Relaxed structures from a DFT study of Ni on Si's site at the Si core of the basal 30° Shockley partial in SiC (P63mc)

They can include metastable forms and reference structures, such as a clean host or a free molecule. Learned potentials proposed many of the starting structures, and made any amorphous part.

The defect in the dipole's cell (C448NiSi447, charge +2), relaxed in r2SCAN:
896
Lattice="19.1785 -20.1684 -0.681 18.2296 20.1684 0.7312 0 0 12.3107" pbc="T T T"
C 20.705 -0.313 0.046
Si 17.146 0.312 0.05
C 15.398 -0.33 0.099
C 25.916 -0.243 0.089
Si 11.869 0.265 0.052
C 17.273 -17.956 0.168
Si 20.838 -17.332 0.18
C 20.888 -15.441 0.238
Si 19.118 -14.807 0.247
Si 19.102 -4.73 0.24
C 19.051 -2.834 0.174
C 24.437 -2.783 0.217
Si 15.491 -2.219 0.203
Si 20.812 -2.202 0.157
C 15.556 -15.432 0.268
C 19.142 -12.912 0.283
C 24.502 -12.926 0.31
Si 15.59 -12.284 0.318
Si 20.928 -12.289 0.286
C 15.593 -10.402 0.323
C 20.933 -10.397 0.302
Si 17.371 -9.77 0.301
Si 22.714 -9.764 0.324
C 17.362 -7.878 0.288
C 22.706 -7.86 0.322
Si 15.582 -7.26 0.302
Si 20.917 -7.246 0.29
C 15.563 -5.376 0.278
C 20.896 -5.353 0.254
Si 13.781 -4.756 0.316
Si 24.474 -4.697 0.293
C 13.743 -2.864 0.281
Si 10.249 -2.319 0.339
Si 26.225 -2.135 0.265
C 13.808 -12.901 0.359
C 10.258 -10.396 0.429
C 26.288 -10.403 0.383
Si 12.037 -9.774 0.375
Si 28.071 -9.771 0.446
C 12.033 -7.895 0.358
Si 10.253 -7.286 0.419
Si 26.283 -7.219 0.393
C 10.249 -5.416 0.423
C 26.279 -5.3 0.367
C 28.066 -7.853 0.468
Si 8.478 -4.786 0.495
Si 29.889 -4.695 0.518
C 8.486 -2.908 0.534
C 31.666 -5.341 0.576
C 29.922 -2.78 0.559
Si 4.998 -2.222 0.644
Si 8.667 0.247 0.59
C 3.217 -2.845 0.655
Si 31.744 -2.183 0.65
C 5.072 -0.328 0.742
C 31.853 -0.286 0.781
Si 3.325 0.312 0.766
Si 35.423 0.324 0.807
Si 30.115 0.39 0.801
C 3.425 2.202 0.863
Si 7.051 2.786 0.933
Si 33.752 2.851 0.934
C 8.848 2.114 0.988
C 30.225 2.263 0.997
C 7.091 4.685 0.991
Si 5.305 5.337 0.958
Si 7.113 7.858 1.037
Si 28.502 2.955 1.136
Si 10.699 5.296 1.121
Si 32.028 5.384 1.056
C 10.691 7.212 1.121
C 28.489 4.812 1.163
C 26.71 7.291 1.241
Si 12.472 7.852 1.204
Si 28.488 7.905 1.175
C 12.464 9.756 1.211
Si 24.926 10.399 1.232
C 24.928 12.278 1.225
Si 12.47 12.925 1.236
C 12.498 4.684 1.261
C 23.177 4.756 1.344
Si 16.075 5.351 1.335
Si 26.711 5.419 1.254
C 16.052 7.247 1.286
C 21.383 7.266 1.319
Si 17.826 7.878 1.309
Si 23.152 7.898 1.294
C 17.817 9.767 1.293
C 23.15 9.774 1.27
Si 14.247 10.391 1.258
Si 19.595 10.401 1.294
C 14.25 12.295 1.273
C 19.602 12.293 1.297
Si 17.826 12.916 1.302
Si 23.158 12.909 1.27
C 17.849 14.806 1.327
C 23.173 14.79 1.297
Si 16.08 15.439 1.321
Si 21.409 15.431 1.33
C 14.342 2.19 1.433
C 24.972 2.258 1.363
Si 12.524 2.786 1.359
Si 17.914 2.839 1.445
Si 23.202 2.877 1.408
C 17.866 4.727 1.371
Si 21.397 5.379 1.359
C 16.127 17.336 1.373
Si 17.922 17.964 1.397
Si 25.011 0.374 1.543
C 19.706 2.216 1.456
C 17.999 19.859 1.474
C 18.062 -0.322 1.598
C 23.311 -0.298 1.606
Si 14.453 0.298 1.611
Si 19.804 0.322 1.57
C 19.932 -17.959 1.704
Si 18.173 -17.326 1.718
C 16.395 -2.847 1.742
C 21.727 -2.825 1.718
Si 18.148 -2.211 1.702
Si 23.489 -2.184 1.725
C 12.665 -0.352 1.701
C 18.217 -15.438 1.779
Si 16.453 -14.801 1.809
Si 21.796 -14.815 1.787
C 16.472 -12.911 1.847
C 21.82 -12.915 1.822
Si 18.255 -12.287 1.828
Si 23.608 -12.295 1.847
C 18.261 -10.4 1.838
Si 20.04 -9.767 1.838
C 14.694 -7.881 1.849
C 20.031 -7.871 1.83
Si 18.247 -7.253 1.821
C 18.226 -5.364 1.79
C 23.581 -5.331 1.83
Si 16.44 -4.74 1.8
Si 21.777 -4.721 1.788
C 27.197 -2.732 1.848
Si 12.828 -2.235 1.812
Si 12.927 -12.273 1.91
C 12.927 -10.4 1.905
C 23.61 -10.396 1.868
Si 14.703 -9.77 1.865
Si 25.394 -9.764 1.913
C 25.387 -7.848 1.921
Si 12.913 -7.266 1.885
Si 23.597 -7.234 1.865
C 12.894 -5.381 1.871
Si 11.113 -4.759 1.946
Si 27.186 -4.67 1.913
Si 9.364 -9.776 1.977
C 9.362 -7.903 1.964
Si 7.589 -7.277 2.023
Si 28.966 -7.228 2.022
C 7.597 -5.403 2.045
C 28.972 -5.313 2.032
C 11.067 -2.834 1.953
Si 5.838 -4.751 2.102
Si 32.579 -4.721 2.135
Si 7.665 -2.26 2.115
Si 29.03 -2.165 2.097
C 5.875 -2.857 2.158
C 32.623 -2.819 2.188
Si 2.347 -2.209 2.204
Si 34.43 -2.2 2.236
C 7.826 -0.369 2.193
C 2.417 -0.314 2.281
C 29.195 -0.269 2.323
C 34.513 -0.304 2.329
Si 0.667 0.319 2.297
Si 6.026 0.286 2.271
Si 32.762 0.337 2.344
Si 27.55 0.542 2.336
C 6.126 2.174 2.438
Si 4.346 2.82 2.42
C 32.853 2.223 2.466
Si 31.117 2.878 2.531
C 4.396 4.713 2.48
Si 9.781 2.726 2.619
C 9.792 4.645 2.624
C 31.131 4.756 2.601
Si 8.002 5.308 2.555
C 8.009 7.222 2.581
Si 9.793 7.848 2.65
C 27.602 2.34 2.689
Si 29.377 5.416 2.689
C 29.376 7.287 2.705
C 9.787 9.757 2.675
Si 11.569 10.391 2.74
Si 25.836 2.934 2.848
C 25.825 4.792 2.816
Si 13.395 5.329 2.802
C 13.376 7.232 2.76
C 24.043 7.281 2.832
Si 15.153 7.867 2.812
Si 25.816 7.904 2.785
C 15.143 9.762 2.804
C 20.485 9.771 2.833
C 25.816 9.773 2.763
Si 16.924 10.396 2.828
Si 22.261 10.403 2.813
C 11.568 12.304 2.761
C 16.929 12.293 2.836
C 22.267 12.289 2.811
Si 15.151 12.916 2.821
Si 20.494 12.915 2.836
C 15.173 14.811 2.845
C 11.608 2.135 2.901
C 15.192 4.714 2.875
C 20.527 4.738 2.912
Si 18.741 5.364 2.902
Si 24.047 5.404 2.863
C 18.721 7.257 2.856
Si 20.491 7.888 2.854
C 20.515 14.802 2.863
Si 18.748 15.436 2.876
C 18.791 17.331 2.928
C 17.039 2.206 2.994
C 22.352 2.232 2.971
Si 15.238 2.825 2.961
Si 20.567 2.852 2.982
C 15.406 -0.335 3.145
C 20.699 -0.313 3.141
C 26.054 -0.25 3.095
Si 17.149 0.311 3.11
Si 22.431 0.342 3.11
C 17.272 -17.956 3.245
Si 20.811 -2.202 3.239
Si 20.84 -17.332 3.256
C 15.555 -15.432 3.346
C 20.89 -15.442 3.315
Si 19.119 -14.807 3.323
C 20.896 -5.353 3.334
Si 19.102 -4.73 3.319
C 13.743 -2.868 3.338
C 19.051 -2.834 3.256
C 24.445 -2.79 3.29
Si 15.491 -2.223 3.268
Si 26.226 -2.144 3.32
Si 11.793 0.254 3.301
C 13.808 -12.903 3.437
C 19.143 -12.912 3.36
C 24.5 -12.923 3.387
Si 15.589 -12.284 3.394
Si 20.928 -12.289 3.363
C 15.593 -10.403 3.397
C 20.933 -10.397 3.379
Si 17.371 -9.77 3.378
Si 22.715 -9.765 3.402
C 12.033 -7.895 3.435
C 17.362 -7.878 3.364
C 22.706 -7.86 3.4
Si 15.582 -7.261 3.379
Si 20.917 -7.246 3.368
C 15.563 -5.376 3.353
C 26.279 -5.303 3.442
Si 13.782 -4.758 3.389
Si 24.474 -4.698 3.369
C 10.257 -10.396 3.508
C 26.288 -10.403 3.46
Si 12.037 -9.774 3.451
Si 28.071 -9.772 3.523
C 28.067 -7.854 3.545
Si 10.252 -7.287 3.487
Si 26.283 -7.221 3.47
C 10.247 -5.418 3.494
Si 8.476 -4.791 3.584
Si 29.891 -4.705 3.599
C 8.474 -2.919 3.645
C 29.926 -2.794 3.643
Si 10.229 -2.317 3.599
C 31.668 -5.345 3.654
C 3.219 -2.845 3.726
Si 5 -2.222 3.713
Si 31.746 -2.191 3.73
C 5.082 -0.328 3.785
Si 3.33 0.312 3.822
Si 8.595 0.261 3.839
C 31.841 -0.292 3.863
Si 35.42 0.323 3.884
Si 30.112 0.374 3.889
C 3.429 2.202 3.937
Si 7.037 2.802 4.018
Si 33.751 2.851 4.01
Si 5.301 5.342 4.036
C 8.813 2.138 4.084
C 30.211 2.245 4.069
C 7.083 4.695 4.071
Si 32.027 5.383 4.133
Si 7.112 7.858 4.115
C 10.219 -0.508 4.162
Si 28.495 2.929 4.199
C 28.479 4.786 4.242
Si 10.7 5.296 4.196
C 10.691 7.212 4.198
C 12.504 4.689 4.332
Si 26.708 5.418 4.331
C 26.71 7.289 4.319
Si 12.473 7.852 4.282
Si 28.486 7.904 4.254
C 12.464 9.755 4.289
C 23.15 9.775 4.348
Si 14.248 10.39 4.335
Si 24.926 10.4 4.309
C 24.929 12.279 4.301
Si 12.472 12.922 4.313
Si 23.158 12.909 4.345
C 25 2.269 4.429
Si 12.537 2.796 4.431
C 17.865 4.726 4.449
C 23.183 4.756 4.421
Si 16.074 5.35 4.413
Si 21.399 5.378 4.437
C 16.052 7.247 4.364
C 21.384 7.266 4.397
Si 17.826 7.878 4.387
Si 23.152 7.899 4.372
C 17.817 9.767 4.37
Si 19.595 10.401 4.372
C 14.251 12.294 4.35
C 19.602 12.293 4.375
Si 17.826 12.916 4.38
C 17.849 14.806 4.406
C 23.173 14.791 4.37
Si 16.08 15.438 4.398
Si 21.409 15.431 4.405
C 14.358 2.191 4.505
C 19.704 2.216 4.536
Si 17.911 2.837 4.525
Si 23.212 2.877 4.482
C 16.126 17.336 4.451
Si 17.921 17.964 4.475
Si 25.106 0.397 4.575
C 17.996 19.859 4.553
C 18.044 -0.32 4.681
C 23.389 -0.292 4.664
Si 14.537 0.298 4.675
Si 19.794 0.322 4.653
C 19.936 -17.96 4.78
Si 18.176 -17.326 4.794
C 16.384 -2.843 4.821
C 21.74 -2.818 4.794
Si 18.142 -2.209 4.781
Si 23.508 -2.186 4.798
C 12.849 -0.367 4.758
C 18.219 -15.438 4.855
Si 16.454 -14.8 4.885
Si 21.793 -14.811 4.866
C 16.473 -12.91 4.924
C 21.818 -12.913 4.9
Si 18.256 -12.287 4.905
Si 23.607 -12.295 4.925
C 18.26 -10.4 4.916
C 23.61 -10.396 4.947
Si 14.707 -9.777 4.943
Si 20.04 -9.767 4.916
C 14.705 -7.895 4.927
C 20.03 -7.87 4.908
Si 18.245 -7.252 4.899
Si 23.597 -7.234 4.943
C 12.928 -5.42 4.948
C 18.223 -5.363 4.868
C 23.583 -5.333 4.908
Si 16.435 -4.738 4.878
Si 21.782 -4.719 4.866
C 27.192 -2.735 4.92
Si 12.873 -2.262 4.887
Si 12.925 -12.275 4.987
C 12.926 -10.401 4.983
Si 25.394 -9.765 4.991
C 9.365 -7.895 5.042
C 25.388 -7.849 4.999
Si 12.93 -7.286 4.963
Si 11.153 -4.838 5.02
Si 27.184 -4.675 4.987
C 11.168 -3.01 5.022
Si 9.366 -9.772 5.055
Si 7.588 -7.279 5.103
Si 28.966 -7.231 5.101
C 7.589 -5.408 5.125
C 28.972 -5.317 5.111
Si 5.828 -4.757 5.18
Si 32.58 -4.724 5.213
C 5.842 -2.871 5.237
Si 7.602 -2.252 5.197
Si 29.02 -2.182 5.172
C 32.625 -2.822 5.266
Si 2.355 -2.209 5.281
Si 34.431 -2.202 5.314
C 7.615 -0.359 5.293
C 2.437 -0.314 5.356
C 29.163 -0.272 5.389
C 34.51 -0.305 5.405
Si 0.678 0.318 5.372
Si 5.929 0.302 5.362
Si 32.762 0.336 5.419
C 6.101 2.188 5.519
C 32.848 2.221 5.54
Si 4.335 2.831 5.5
Si 31.112 2.875 5.606
C 4.389 4.721 5.558
Si 8.004 5.309 5.632
Si 9.8 2.739 5.687
C 9.798 4.653 5.701
C 31.127 4.751 5.676
C 8.009 7.222 5.66
Si 9.793 7.847 5.728
Si 27.613 0.533 5.776
C 27.6 2.326 5.783
Si 29.371 5.407 5.765
C 13.374 7.23 5.839
C 29.374 7.279 5.782
C 9.787 9.756 5.753
C 25.817 9.775 5.841
Si 11.57 10.39 5.818
C 11.568 12.303 5.839
C 10.244 -0.516 5.901
Si 25.828 2.934 5.94
C 25.828 4.789 5.897
Si 13.393 5.326 5.883
Si 24.048 5.403 5.942
C 18.722 7.256 5.934
C 24.045 7.281 5.91
Si 15.153 7.866 5.89
Si 20.492 7.888 5.932
Si 25.817 7.905 5.864
C 15.143 9.761 5.882
C 20.486 9.771 5.911
Si 16.924 10.395 5.906
Si 22.261 10.404 5.891
C 16.929 12.293 5.914
C 22.268 12.291 5.889
Si 15.152 12.915 5.898
Si 20.495 12.916 5.914
C 15.174 14.81 5.923
C 20.516 14.802 5.94
C 11.638 2.154 5.96
C 22.366 2.231 6.044
Si 15.234 2.824 6.042
C 15.19 4.713 5.956
C 20.53 4.736 5.988
Si 18.744 5.363 5.98
Si 18.75 15.436 5.953
C 18.796 17.331 6.005
C 17.036 2.207 6.076
Si 20.574 2.85 6.057
C 20.724 -0.31 6.206
C 26.064 -0.266 6.204
Si 11.868 0.265 6.208
Si 17.145 0.312 6.208
Si 22.468 0.341 6.176
C 17.273 -17.955 6.319
Si 20.839 -17.332 6.335
C 19.057 -2.832 6.33
Si 20.819 -2.2 6.313
C 15.397 -0.33 6.256
C 15.556 -15.431 6.421
C 20.889 -15.441 6.393
Si 19.118 -14.806 6.401
C 19.142 -12.912 6.438
Si 20.928 -12.289 6.441
C 17.362 -7.878 6.444
Si 20.918 -7.245 6.445
C 15.562 -5.376 6.433
C 20.898 -5.351 6.41
Si 19.104 -4.729 6.395
Si 24.474 -4.702 6.447
C 13.743 -2.864 6.437
C 24.448 -2.793 6.37
Si 15.491 -2.219 6.359
Si 26.231 -2.169 6.408
C 13.808 -12.903 6.512
C 24.502 -12.926 6.465
Si 15.589 -12.284 6.472
C 15.593 -10.403 6.478
C 20.933 -10.397 6.457
C 26.288 -10.403 6.538
Si 12.037 -9.775 6.531
Si 17.371 -9.77 6.456
Si 22.714 -9.764 6.479
C 12.033 -7.896 6.513
C 22.707 -7.86 6.478
Si 15.582 -7.261 6.457
Si 26.284 -7.222 6.548
C 26.28 -5.304 6.521
Si 13.781 -4.756 6.471
Si 10.249 -2.319 6.494
C 10.257 -10.398 6.584
Si 28.071 -9.772 6.602
C 28.067 -7.855 6.624
Si 10.253 -7.286 6.574
C 10.249 -5.416 6.578
C 31.667 -5.345 6.732
Si 8.478 -4.786 6.651
Si 29.89 -4.705 6.678
C 8.486 -2.908 6.689
C 29.924 -2.791 6.72
Si 8.666 0.247 6.745
C 3.218 -2.845 6.81
Si 4.998 -2.222 6.799
Si 31.747 -2.195 6.807
C 5.072 -0.328 6.897
C 31.845 -0.294 6.937
Si 3.326 0.312 6.92
Si 35.427 0.324 6.955
Si 30.128 0.38 6.991
C 3.426 2.202 7.018
C 8.848 2.114 7.143
Si 7.051 2.786 7.088
Si 33.753 2.853 7.084
C 7.091 4.685 7.147
Si 5.305 5.337 7.113
C 30.214 2.249 7.15
Si 32.027 5.384 7.208
Si 7.113 7.858 7.193
Si 28.5 2.931 7.314
C 28.478 4.783 7.325
Si 10.698 5.296 7.277
C 10.69 7.212 7.277
Si 28.486 7.902 7.331
C 12.498 4.684 7.416
Si 26.707 5.417 7.415
C 16.053 7.247 7.442
C 26.71 7.287 7.398
Si 12.472 7.852 7.36
C 12.464 9.755 7.367
C 17.817 9.767 7.448
C 23.15 9.774 7.426
Si 14.248 10.39 7.413
Si 19.595 10.4 7.45
Si 24.926 10.398 7.388
C 14.251 12.294 7.428
C 24.928 12.277 7.38
Si 12.471 12.921 7.391
Si 23.158 12.908 7.425
C 25.005 2.263 7.516
Si 12.524 2.786 7.515
C 17.867 4.727 7.526
C 23.184 4.753 7.499
Si 16.076 5.351 7.49
Si 21.4 5.377 7.515
C 21.385 7.265 7.475
Si 17.827 7.878 7.465
Si 23.153 7.898 7.451
C 19.602 12.293 7.453
Si 17.827 12.915 7.457
C 17.85 14.806 7.483
C 23.173 14.79 7.453
Si 16.081 15.438 7.476
Si 21.409 15.431 7.485
C 16.128 17.335 7.526
C 14.341 2.19 7.588
C 19.71 2.216 7.61
Si 17.916 2.838 7.6
Si 23.215 2.874 7.564
Si 17.923 17.964 7.551
C 18.002 19.859 7.625
C 23.392 -0.293 7.743
Si 19.811 0.322 7.723
Si 25.111 0.391 7.694
C 18.067 -0.321 7.752
Si 14.451 0.298 7.767
C 19.932 -17.959 7.858
Si 18.173 -17.326 7.871
C 18.217 -15.438 7.933
Si 21.795 -14.815 7.943
C 18.227 -5.363 7.945
Si 21.782 -4.719 7.944
C 16.396 -2.846 7.897
C 21.74 -2.818 7.872
Si 18.151 -2.21 7.857
Si 23.509 -2.187 7.878
C 12.664 -0.352 7.856
Si 16.454 -14.8 7.962
C 16.473 -12.911 8.001
C 21.82 -12.915 7.978
Si 18.256 -12.287 7.983
Si 23.608 -12.295 8.002
C 18.261 -10.4 7.993
C 23.61 -10.395 8.024
Si 14.703 -9.771 8.021
Si 20.04 -9.767 7.993
C 14.694 -7.882 8.004
C 20.031 -7.87 7.985
Si 12.913 -7.266 8.04
Si 18.247 -7.252 7.976
Si 23.597 -7.234 8.021
C 12.894 -5.381 8.026
C 23.583 -5.333 7.986
Si 16.44 -4.739 7.955
C 27.193 -2.736 8.005
Si 12.828 -2.235 7.968
Si 12.926 -12.275 8.064
C 12.926 -10.402 8.06
Si 9.364 -9.777 8.132
Si 25.394 -9.764 8.069
C 9.362 -7.903 8.119
C 25.388 -7.848 8.077
Si 11.113 -4.759 8.101
Si 27.185 -4.676 8.069
C 11.067 -2.834 8.108
Si 7.589 -7.277 8.179
Si 28.966 -7.231 8.18
C 7.597 -5.403 8.2
C 28.972 -5.316 8.19
Si 5.838 -4.751 8.257
Si 32.581 -4.724 8.291
C 5.875 -2.857 8.313
C 32.628 -2.823 8.342
Si 7.665 -2.26 8.27
Si 29.023 -2.175 8.253
C 7.826 -0.369 8.348
Si 2.348 -2.209 8.359
Si 34.435 -2.202 8.389
C 2.417 -0.314 8.435
Si 6.026 0.286 8.427
C 29.171 -0.267 8.469
C 34.527 -0.305 8.475
Si 0.668 0.32 8.451
Si 32.786 0.339 8.49
C 6.126 2.174 8.594
C 32.857 2.224 8.614
Si 4.346 2.819 8.575
C 4.395 4.713 8.635
Si 31.123 2.883 8.688
Si 8.002 5.308 8.711
C 8.009 7.222 8.737
Si 9.781 2.726 8.774
C 9.792 4.645 8.78
C 31.132 4.757 8.751
Si 29.375 5.408 8.847
Si 9.793 7.847 8.805
C 9.787 9.756 8.831
C 27.607 2.322 8.885
C 13.376 7.232 8.915
C 29.375 7.281 8.858
Si 25.817 7.902 8.943
C 25.816 9.772 8.919
Si 11.569 10.391 8.896
C 11.568 12.303 8.917
Si 25.835 2.926 9.031
C 15.192 4.714 9.03
C 25.829 4.784 8.978
Si 13.395 5.329 8.957
Si 24.05 5.4 9.022
C 18.722 7.256 9.012
C 24.045 7.278 8.988
Si 15.154 7.867 8.967
Si 20.492 7.887 9.01
C 15.143 9.761 8.959
C 20.486 9.771 8.988
Si 16.924 10.395 8.983
Si 22.261 10.403 8.969
C 16.93 12.293 8.992
C 22.267 12.289 8.967
Si 15.152 12.915 8.976
Si 20.494 12.915 8.992
C 15.175 14.81 9
C 20.515 14.802 9.018
Si 18.748 15.436 9.031
Si 27.66 0.526 9.075
C 11.608 2.135 9.056
C 17.039 2.206 9.147
C 22.362 2.229 9.121
Si 15.238 2.824 9.116
Si 20.573 2.85 9.134
C 20.529 4.736 9.067
Si 18.743 5.363 9.058
C 18.791 17.331 9.083
C 15.407 -0.334 9.299
C 20.717 -0.311 9.282
C 26.053 -0.266 9.291
Si 17.15 0.311 9.262
Si 22.461 0.339 9.256
C 17.273 -17.956 9.399
Si 20.84 -17.332 9.411
C 19.055 -2.832 9.41
C 24.445 -2.793 9.45
Si 15.491 -2.223 9.423
Si 20.817 -2.2 9.392
C 15.556 -15.431 9.499
C 20.889 -15.442 9.47
Si 19.118 -14.807 9.479
C 19.142 -12.912 9.516
C 24.5 -12.923 9.543
Si 15.59 -12.283 9.549
Si 20.928 -12.289 9.518
C 20.933 -10.397 9.534
Si 17.371 -9.77 9.533
C 17.363 -7.878 9.519
Si 15.582 -7.261 9.534
Si 20.918 -7.245 9.523
C 15.563 -5.376 9.507
C 20.898 -5.351 9.488
Si 13.782 -4.758 9.543
Si 19.104 -4.729 9.474
Si 24.474 -4.7 9.526
C 13.744 -2.868 9.493
Si 26.225 -2.161 9.492
Si 11.793 0.254 9.456
C 13.808 -12.901 9.59
C 15.593 -10.403 9.553
C 26.288 -10.403 9.616
Si 12.037 -9.775 9.607
Si 22.715 -9.765 9.557
C 12.033 -7.895 9.59
C 22.707 -7.86 9.556
Si 10.252 -7.288 9.642
Si 26.284 -7.22 9.627
C 10.247 -5.418 9.649
C 26.28 -5.301 9.601
C 10.257 -10.396 9.662
Si 28.071 -9.772 9.679
C 28.067 -7.854 9.702
Si 8.476 -4.791 9.74
C 31.667 -5.342 9.81
Si 29.89 -4.7 9.757
C 8.474 -2.919 9.8
C 29.926 -2.785 9.797
Si 10.229 -2.317 9.754
C 3.218 -2.845 9.882
Si 4.999 -2.222 9.868
Si 31.753 -2.189 9.883
C 5.082 -0.328 9.94
C 31.892 -0.293 9.997
Si 3.329 0.312 9.978
Si 8.594 0.261 9.995
Si 35.425 0.324 10.038
Si 30.186 0.382 10.059
C 3.428 2.202 10.092
C 8.812 2.138 10.24
C 30.231 2.259 10.221
Si 7.037 2.802 10.173
Si 33.753 2.853 10.165
C 7.083 4.695 10.226
Si 5.301 5.342 10.192
C 10.219 -0.508 10.317
Si 32.029 5.385 10.287
Si 7.112 7.858 10.271
Si 28.504 2.923 10.41
C 28.486 4.789 10.406
Si 10.7 5.296 10.351
C 10.691 7.212 10.353
Si 12.473 7.852 10.437
Si 28.487 7.904 10.409
C 12.464 9.755 10.445
C 12.504 4.689 10.488
Si 26.711 5.412 10.496
C 16.052 7.246 10.519
C 26.711 7.286 10.476
Si 17.826 7.878 10.542
Si 23.153 7.897 10.528
C 17.817 9.767 10.526
C 23.15 9.774 10.504
Si 14.248 10.391 10.491
Si 19.595 10.401 10.527
Si 24.926 10.399 10.464
C 14.25 12.295 10.506
C 19.602 12.293 10.531
C 24.929 12.279 10.456
Si 12.471 12.923 10.469
Si 17.826 12.916 10.536
Si 23.158 12.909 10.501
C 23.173 14.791 10.526
C 24.992 2.259 10.593
Si 12.537 2.796 10.586
Si 23.213 2.871 10.642
C 17.865 4.725 10.604
C 23.182 4.752 10.577
Si 16.074 5.349 10.568
Si 21.4 5.377 10.593
C 21.385 7.265 10.552
C 17.85 14.806 10.561
Si 16.08 15.439 10.554
Si 21.409 15.431 10.56
C 16.127 17.336 10.606
Si 17.923 17.964 10.631
C 14.359 2.191 10.66
C 19.705 2.215 10.687
Si 17.912 2.836 10.678
C 18 19.859 10.708
C 18.046 -0.32 10.83
C 23.371 -0.291 10.815
Si 14.538 0.297 10.829
Si 19.798 0.321 10.799
Si 25.106 0.386 10.795
C 19.935 -17.96 10.936
C 21.736 -2.82 10.95
Si 18.142 -2.21 10.934
C 12.849 -0.367 10.913
Si 18.175 -17.327 10.95
C 18.218 -15.439 11.011
Si 16.454 -14.8 11.041
Si 21.792 -14.811 11.021
C 18.223 -5.363 11.022
Si 16.435 -4.738 11.033
Si 21.781 -4.719 11.022
C 16.385 -2.843 10.975
Si 12.874 -2.262 11.042
Si 23.501 -2.179 10.954
C 16.472 -12.91 11.079
C 21.818 -12.913 11.056
Si 12.927 -12.271 11.142
Si 18.255 -12.287 11.06
Si 23.607 -12.295 11.08
C 12.928 -10.398 11.138
C 18.26 -10.4 11.071
C 23.61 -10.396 11.102
Si 14.709 -9.775 11.098
Si 20.039 -9.768 11.071
Si 25.394 -9.764 11.146
C 14.706 -7.894 11.082
C 20.03 -7.87 11.062
Si 12.93 -7.286 11.118
Si 18.245 -7.252 11.054
Si 23.597 -7.234 11.099
C 12.928 -5.42 11.103
C 23.583 -5.332 11.064
Si 27.185 -4.666 11.15
C 27.188 -2.723 11.088
Si 9.366 -9.772 11.21
C 9.365 -7.895 11.197
C 25.388 -7.848 11.155
Si 11.153 -4.838 11.175
C 11.168 -3.01 11.177
Si 7.588 -7.279 11.258
Si 28.965 -7.228 11.257
C 7.589 -5.408 11.28
C 28.97 -5.314 11.267
Si 5.828 -4.757 11.336
Si 29.017 -2.139 11.322
Si 32.58 -4.721 11.37
C 5.842 -2.871 11.393
C 32.626 -2.819 11.422
Si 7.602 -2.252 11.352
Si 2.355 -2.209 11.436
C 7.614 -0.359 11.448
Si 34.432 -2.2 11.469
C 2.436 -0.314 11.512
C 29.255 -0.227 11.496
Si 0.676 0.318 11.529
Si 5.929 0.302 11.518
C 34.52 -0.304 11.561
Si 32.776 0.338 11.579
C 6.101 2.188 11.674
C 32.857 2.224 11.696
Si 4.335 2.831 11.656
C 4.389 4.721 11.713
Si 9.8 2.739 11.842
Si 31.121 2.883 11.77
C 31.133 4.759 11.831
Si 8.004 5.309 11.788
C 8.009 7.222 11.815
C 9.798 4.653 11.856
Si 29.379 5.42 11.921
C 29.378 7.29 11.935
Si 9.794 7.847 11.883
C 9.787 9.756 11.908
C 27.611 2.338 11.956
Si 13.393 5.326 12.039
C 13.374 7.23 11.994
Si 15.153 7.866 12.045
Si 25.817 7.904 12.019
C 15.142 9.761 12.037
C 25.817 9.775 11.996
Si 11.569 10.392 11.973
Si 22.261 10.404 12.046
C 11.568 12.304 11.994
C 22.268 12.291 12.044
C 10.245 -0.516 12.056
C 11.639 2.154 12.116
Si 25.842 2.897 12.104
C 15.19 4.713 12.111
C 20.527 4.736 12.143
C 25.83 4.776 12.054
Si 18.742 5.363 12.135
Si 24.05 5.395 12.098
C 18.721 7.256 12.089
C 24.046 7.277 12.066
Si 20.491 7.888 12.087
C 20.486 9.772 12.066
Si 16.924 10.395 12.061
C 16.929 12.293 12.069
Si 15.151 12.916 12.054
Si 20.495 12.916 12.069
C 15.174 14.812 12.078
C 20.516 14.803 12.096
Si 18.749 15.437 12.109
Ni 27.645 0.421 12.226
C 17.037 2.206 12.23
C 22.354 2.23 12.199
Si 15.234 2.823 12.197
Si 20.569 2.85 12.211
C 18.795 17.332 12.161
Si 22.443 0.338 12.329
